Relaxed surfaces of ScHf2N3 (C2/m)

Miller indices refer to the conventional cell with roughly a = 5.5 Å, b = 9.6 Å, c = 5.5 Å, beta = 109.5°. A slab's termination, or an adsorbate's site, needn't be the most stable one. Unless it was free, the lattice is the bulk crystal's, which may come from another functional.

A (10-1) slab (20 Hf, 30 N and 10 Sc atoms), relaxed in r2SCAN:
60
Lattice="6.3812 0 0 0 9.5717 0 0 0 24.0389" pbc="T T F"
N 1.642 0 7.493
N 4.735 0 7.513
N 1.615 3.209 7.482
N 4.771 3.204 7.462
N 1.615 6.362 7.482
N 4.771 6.368 7.462
Hf 3.191 1.608 7.607
Sc 6.379 1.602 7.566
Hf 3.189 4.786 7.637
Hf 6.38 4.786 7.63
Hf 3.191 7.963 7.607
Sc 6.379 7.969 7.566
N 0.002 1.59 9.75
N 3.185 1.585 9.726
N 0.002 7.982 9.75
N 3.185 7.987 9.726
Hf 1.569 0 9.781
Hf 4.806 0 9.795
Sc 1.577 3.185 9.793
Hf 4.803 3.163 9.773
N 3.199 4.786 9.751
N 6.379 4.786 9.757
Sc 1.577 6.387 9.793
Hf 4.803 6.409 9.773
N 1.583 0 12.025
N 4.791 0 12.014
Sc 3.187 1.602 12.019
Hf 6.378 1.615 12.019
N 1.599 3.196 12.016
N 4.775 3.196 12.023
Hf 3.187 4.786 12.019
Hf 6.378 4.786 12.019
N 1.599 6.376 12.016
N 4.775 6.376 12.023
Sc 3.187 7.97 12.019
Hf 6.378 7.956 12.019
Hf 1.568 0 14.244
Sc 4.797 3.185 14.245
Sc 4.797 6.387 14.245
Hf 4.805 0 14.258
N 3.189 1.585 14.313
N 6.372 1.59 14.289
Hf 1.571 3.163 14.266
N 3.175 4.786 14.288
N 6.376 4.786 14.282
Hf 1.571 6.409 14.266
N 3.189 7.987 14.313
N 6.372 7.982 14.289
Hf 3.183 1.608 16.432
Hf 3.185 4.786 16.401
Hf 6.375 4.786 16.409
Hf 3.183 7.963 16.432
N 1.639 0 16.526
N 4.732 0 16.546
Sc 6.376 1.602 16.473
Sc 6.376 7.969 16.473
N 1.603 3.204 16.577
N 4.759 3.209 16.557
N 1.603 6.368 16.577
N 4.759 6.362 16.557

A (131) slab (20 Hf, 30 N and 10 Sc atoms), relaxed in r2SCAN:
60
Lattice="7.1358 0 0 2.8599 8.5624 0 0 0 24.0533" pbc="T T F"
N 6.033 0.366 7.487
N 1.786 1.806 7.468
N 4.632 3.188 7.483
N 7.526 4.633 7.493
N 3.182 6.047 7.506
N 6.103 7.507 7.5
Hf 3.911 1.072 7.639
Hf 6.781 2.491 7.634
Hf 2.513 3.922 7.614
Sc 5.353 5.358 7.575
Hf 8.21 6.787 7.618
Sc 3.933 8.207 7.574
N 2.491 3.932 9.73
N 8.217 6.777 9.74
Sc 6.076 0.355 9.793
N 3.93 1.067 9.757
Hf 1.778 1.764 9.774
N 6.774 2.498 9.752
Sc 4.646 3.221 9.795
Hf 7.468 4.648 9.792
N 5.353 5.355 9.76
Hf 3.242 6.081 9.788
Hf 6.06 7.486 9.78
N 3.932 8.204 9.775
N 6.065 0.362 12.023
Hf 3.926 1.072 12.027
N 1.787 1.782 12.03
Hf 6.8 2.497 11.994
N 4.65 3.212 12.031
Sc 2.503 3.929 12.036
N 7.497 4.638 12.028
Hf 5.356 5.353 12.027
N 3.215 6.069 12.025
Sc 8.209 6.778 12.017
N 6.062 7.494 12.023
Hf 3.912 8.21 12.059
Hf 6.074 0.38 14.279
N 3.922 1.077 14.297
Sc 1.776 1.79 14.26
N 6.78 2.503 14.278
Hf 4.652 3.221 14.273
N 2.495 3.929 14.313
Hf 7.47 4.625 14.265
N 5.359 5.352 14.293
Hf 3.244 6.058 14.261
N 8.221 6.775 14.323
Sc 6.066 7.486 14.258
N 3.938 8.209 14.301
Hf 3.941 1.072 16.414
Hf 2.502 3.919 16.436
Hf 8.199 6.785 16.439
Hf 3.931 8.216 16.42
Sc 6.779 2.5 16.479
N 7.53 4.66 16.548
Sc 5.359 5.349 16.478
N 6.066 0.338 16.586
N 1.819 1.779 16.567
N 4.609 3.199 16.553
N 3.186 6.073 16.56
N 6.08 7.519 16.571
